Relaxed crystal structures

MoCuSi2 (Immm), relaxed in r2SCAN:
{"group": "Immm", "cell": {"a": 3.478, "b": 3.951, "c": 7.595}, "sites": [["Mo", "2a", 0, 0, 0], ["Cu", "2c", 0.5, 0.5, 0], ["Si", "4j", 0.5, 0, 0.2556]]}

MoCuSi2 (C2/m), relaxed in r2SCAN:
{"group": "C2/m", "cell": {"a": 4.509, "b": 7.808, "c": 52.873, "beta": 90.76}, "sites": [["Mo", "4i", 0.2534, 0, 0.0214], ["Si", "8j", 0.2534, 0.3352, 0.0214], ["Mo", "4i", 0.7601, 0, 0.0643], ["Si", "8j", 0.7601, 0.3352, 0.0643], ["Mo", "4i", 0.2669, 0, 0.1071], ["Si", "8j", 0.2669, 0.3352, 0.1072], ["Mo", "4i", 0.7736, 0, 0.1499], ["Si", "8j", 0.7736, 0.3352, 0.15], ["Mo", "4i", 0.2804, 0, 0.1927], ["Si", "8j", 0.2804, 0.3351, 0.1929], ["Mo", "4i", 0.7871, 0, 0.2355], ["Si", "8j", 0.7872, 0.3349, 0.2358], ["Mo", "4i", 0.2937, 0, 0.2783], ["Si", "8j", 0.2937, 0.335, 0.2787], ["Mo", "4i", 0.7991, 0, 0.321], ["Si", "8j", 0.7995, 0.3346, 0.3216], ["Mo", "4i", 0.3085, 0, 0.3624], ["Si", "8j", 0.3049, 0.3346, 0.365], ["Cu", "4i", 0.6522, 0, 0.4041], ["Cu", "8j", 0.6342, 0.33, 0.4042], ["Cu", "4i", 0.9828, 0, 0.4426], ["Cu", "8j", 0.9848, 0.3334, 0.4424], ["Cu", "4i", 0.3278, 0, 0.4809], ["Cu", "8j", 0.3286, 0.3331, 0.4809]]}

MoCuSi2 (C2/m), relaxed in r2SCAN:
{"group": "C2/m", "cell": {"a": 8.449, "b": 3.211, "c": 76.043, "beta": 91.07}, "sites": [["Mo", "4i", 0.0751, 0, 0.0195], ["Mo", "4i", 0.2252, 0, 0.0584], ["Mo", "4i", 0.3753, 0, 0.0974], ["Mo", "4i", 0.5253, 0, 0.1363], ["Mo", "4i", 0.6753, 0, 0.1752], ["Mo", "4i", 0.8253, 0, 0.2142], ["Mo", "4i", 0.9751, 0, 0.2531], ["Mo", "4i", 0.1247, 0, 0.292], ["Mo", "4i", 0.274, 0, 0.3308], ["Mo", "4i", 0.4211, 0, 0.3691], ["Si", "4i", 0.3601, 0, 0.0064], ["Si", "4i", 0.79, 0, 0.0325], ["Si", "4i", 0.5102, 0, 0.0454], ["Si", "4i", 0.9401, 0, 0.0715], ["Si", "4i", 0.6603, 0, 0.0843], ["Si", "4i", 0.0902, 0, 0.1104], ["Si", "4i", 0.8103, 0, 0.1233], ["Si", "4i", 0.2403, 0, 0.1494], ["Si", "4i", 0.9604, 0, 0.1622], ["Si", "4i", 0.3903, 0, 0.1883], ["Si", "4i", 0.1104, 0, 0.2012], ["Si", "4i", 0.5403, 0, 0.2273], ["Si", "4i", 0.2603, 0, 0.2401], ["Si", "4i", 0.6902, 0, 0.2663], ["Si", "4i", 0.4098, 0, 0.2791], ["Si", "4i", 0.8399, 0, 0.3053], ["Si", "4i", 0.5591, 0, 0.3181], ["Si", "4i", 0.9888, 0, 0.3441], ["Si", "4i", 0.7062, 0, 0.3573], ["Si", "4i", 0.1292, 0, 0.3829], ["Cu", "4i", 0.8303, 0, 0.3957], ["Cu", "4i", 0.5391, 0, 0.4053], ["Cu", "4i", 0.2395, 0, 0.4173], ["Cu", "4i", 0.9418, 0, 0.4284], ["Cu", "4i", 0.6426, 0, 0.4391], ["Cu", "4i", 0.3436, 0, 0.4505], ["Cu", "4i", 0.0458, 0, 0.4613], ["Cu", "4i", 0.7456, 0, 0.4724], ["Cu", "4i", 0.4481, 0, 0.4833], ["Cu", "4i", 0.149, 0, 0.4947]]}

MoCuSi2 (P4/nmm), relaxed in r2SCAN:
{"group": "P4/nmm", "origin": 2, "cell": {"a": 3.174, "c": 103.377}, "sites": [["Mo", "2c", 0.25, 0.25, 0.981], ["Mo", "2c", 0.25, 0.25, 0.0569], ["Mo", "2c", 0.25, 0.25, 0.9052], ["Mo", "2c", 0.25, 0.25, 0.1328], ["Mo", "2c", 0.25, 0.25, 0.8293], ["Mo", "2c", 0.25, 0.25, 0.2086], ["Mo", "2c", 0.25, 0.25, 0.7535], ["Mo", "2c", 0.25, 0.25, 0.2845], ["Mo", "2c", 0.25, 0.25, 0.6776], ["Mo", "2c", 0.25, 0.25, 0.3603], ["Si", "2c", 0.25, 0.25, 0.0065], ["Si", "2c", 0.25, 0.25, 0.0315], ["Si", "2c", 0.25, 0.25, 0.9556], ["Si", "2c", 0.25, 0.25, 0.9306], ["Si", "2c", 0.25, 0.25, 0.0823], ["Si", "2c", 0.25, 0.25, 0.1073], ["Si", "2c", 0.25, 0.25, 0.8798], ["Si", "2c", 0.25, 0.25, 0.8547], ["Si", "2c", 0.25, 0.25, 0.1582], ["Si", "2c", 0.25, 0.25, 0.1832], ["Si", "2c", 0.25, 0.25, 0.8039], ["Si", "2c", 0.25, 0.25, 0.7789], ["Si", "2c", 0.25, 0.25, 0.2341], ["Si", "2c", 0.25, 0.25, 0.2591], ["Si", "2c", 0.25, 0.25, 0.7279], ["Si", "2c", 0.25, 0.25, 0.7028], ["Si", "2c", 0.25, 0.25, 0.3101], ["Si", "2c", 0.25, 0.25, 0.3353], ["Si", "2c", 0.25, 0.25, 0.6517], ["Si", "2c", 0.25, 0.25, 0.626], ["Cu", "2c", 0.25, 0.25, 0.3866], ["Cu", "2c", 0.25, 0.25, 0.6018], ["Cu", "2c", 0.25, 0.25, 0.4104], ["Cu", "2c", 0.25, 0.25, 0.5777], ["Cu", "2c", 0.25, 0.25, 0.4342], ["Cu", "2c", 0.25, 0.25, 0.5538], ["Cu", "2c", 0.25, 0.25, 0.4581], ["Cu", "2c", 0.25, 0.25, 0.5299], ["Cu", "2c", 0.25, 0.25, 0.482], ["Cu", "2c", 0.25, 0.25, 0.506]]}

MoCuSi2 (Cm), relaxed in r2SCAN:
{"group": "Cm", "cell": {"a": 8.445, "b": 3.212, "c": 76.117, "beta": 90.98}, "sites": [["Mo", "2a", 0.0751, 0, 0.0195], ["Mo", "2a", 0.2246, 0, 0.0584], ["Mo", "2a", 0.3742, 0, 0.0973], ["Mo", "2a", 0.5238, 0, 0.1362], ["Mo", "2a", 0.6733, 0, 0.1751], ["Mo", "2a", 0.8229, 0, 0.2141], ["Mo", "2a", 0.9726, 0, 0.253], ["Mo", "2a", 0.1224, 0, 0.2919], ["Mo", "2a", 0.2722, 0, 0.3309], ["Mo", "2a", 0.4204, 0, 0.3698], ["Mo", "2a", 0.9256, 0, 0.9806], ["Mo", "2a", 0.776, 0, 0.9417], ["Mo", "2a", 0.6266, 0, 0.9028], ["Mo", "2a", 0.4771, 0, 0.8639], ["Mo", "2a", 0.3277, 0, 0.825], ["Mo", "2a", 0.1783, 0, 0.7861], ["Mo", "2a", 0.029, 0, 0.7472], ["Mo", "2a", 0.8802, 0, 0.7084], ["Mo", "2a", 0.7325, 0, 0.6697], ["Mo", "2a", 0.5866, 0, 0.6316], ["Si", "2a", 0.3603, 0, 0.0064], ["Si", "2a", 0.7898, 0, 0.0325], ["Si", "2a", 0.5099, 0, 0.0453], ["Si", "2a", 0.9394, 0, 0.0714], ["Si", "2a", 0.6594, 0, 0.0842], ["Si", "2a", 0.0889, 0, 0.1103], ["Si", "2a", 0.809, 0, 0.1232], ["Si", "2a", 0.2385, 0, 0.1492], ["Si", "2a", 0.9585, 0, 0.1621], ["Si", "2a", 0.3881, 0, 0.1881], ["Si", "2a", 0.1081, 0, 0.2009], ["Si", "2a", 0.5376, 0, 0.227], ["Si", "2a", 0.2577, 0, 0.2398], ["Si", "2a", 0.6873, 0, 0.2659], ["Si", "2a", 0.4074, 0, 0.2787], ["Si", "2a", 0.837, 0, 0.3048], ["Si", "2a", 0.5569, 0, 0.3176], ["Si", "2a", 0.9864, 0, 0.3436], ["Si", "2a", 0.7056, 0, 0.3564], ["Si", "2a", 0.1373, 0, 0.3821], ["Si", "2a", 0.8551, 0, 0.3961], ["Si", "2a", 0.6403, 0, 0.9936], ["Si", "2a", 0.2108, 0, 0.9675], ["Si", "2a", 0.4908, 0, 0.9547], ["Si", "2a", 0.0613, 0, 0.9286], ["Si", "2a", 0.3413, 0, 0.9158], ["Si", "2a", 0.9118, 0, 0.8897], ["Si", "2a", 0.1918, 0, 0.8769], ["Si", "2a", 0.7623, 0, 0.8508], ["Si", "2a", 0.0424, 0, 0.838], ["Si", "2a", 0.6128, 0, 0.8119], ["Si", "2a", 0.8929, 0, 0.7991], ["Si", "2a", 0.4634, 0, 0.7729], ["Si", "2a", 0.7436, 0, 0.7601], ["Si", "2a", 0.3142, 0, 0.734], ["Si", "2a", 0.5949, 0, 0.7212], ["Si", "2a", 0.1654, 0, 0.6951], ["Si", "2a", 0.4469, 0, 0.6822], ["Si", "2a", 0.0174, 0, 0.6562], ["Si", "2a", 0.3043, 0, 0.6428], ["Cu", "2a", 0.5614, 0, 0.4042], ["Cu", "2a", 0.2562, 0, 0.4178], ["Cu", "2a", 0.9613, 0, 0.4276], ["Cu", "2a", 0.6572, 0, 0.4399], ["Cu", "2a", 0.3617, 0, 0.4504], ["Cu", "2a", 0.0613, 0, 0.4618], ["Cu", "2a", 0.7643, 0, 0.4726], ["Cu", "2a", 0.4641, 0, 0.4838], ["Cu", "2a", 0.1657, 0, 0.4947], ["Cu", "2a", 0.8664, 0, 0.5059], ["Cu", "2a", 0.5682, 0, 0.5168], ["Cu", "2a", 0.2692, 0, 0.5279], ["Cu", "2a", 0.971, 0, 0.5389], ["Cu", "2a", 0.6725, 0, 0.55], ["Cu", "2a", 0.3738, 0, 0.561], ["Cu", "2a", 0.0749, 0, 0.5719], ["Cu", "2a", 0.776, 0, 0.5832], ["Cu", "2a", 0.4779, 0, 0.5941], ["Cu", "2a", 0.1749, 0, 0.6052], ["Cu", "2a", 0.8778, 0, 0.616]]}

MoCuSi2 (C2/c), relaxed in r2SCAN:
{"group": "C2/c", "cell": {"a": 80.976, "b": 4.518, "c": 4.546, "beta": 90.38}, "sites": [["Mo", "8f", 0.0241, 0.25, 0.0029], ["Mo", "8f", 0.0724, 0.2499, 0.5086], ["Mo", "8f", 0.1207, 0.2498, 0.0142], ["Mo", "8f", 0.1687, 0.2446, 0.5201], ["Cu", "8f", 0.2022, 0.1053, 0.6632], ["Cu", "8f", 0.2155, 0.3976, 0.0598], ["Cu", "8f", 0.2297, 0.0969, 0.4317], ["Cu", "8f", 0.2429, 0.404, 0.8127], ["Si", "8f", 0.0083, 0.25, 0.501], ["Si", "8f", 0.0401, 0.25, 0.5048], ["Si", "8f", 0.0566, 0.25, 0.0068], ["Si", "8f", 0.0884, 0.2499, 0.0104], ["Si", "8f", 0.1049, 0.25, 0.5125], ["Si", "8f", 0.1369, 0.2486, 0.5164], ["Si", "8f", 0.1533, 0.2561, 0.0192], ["Si", "8f", 0.1853, 0.297, 0.0312]]}
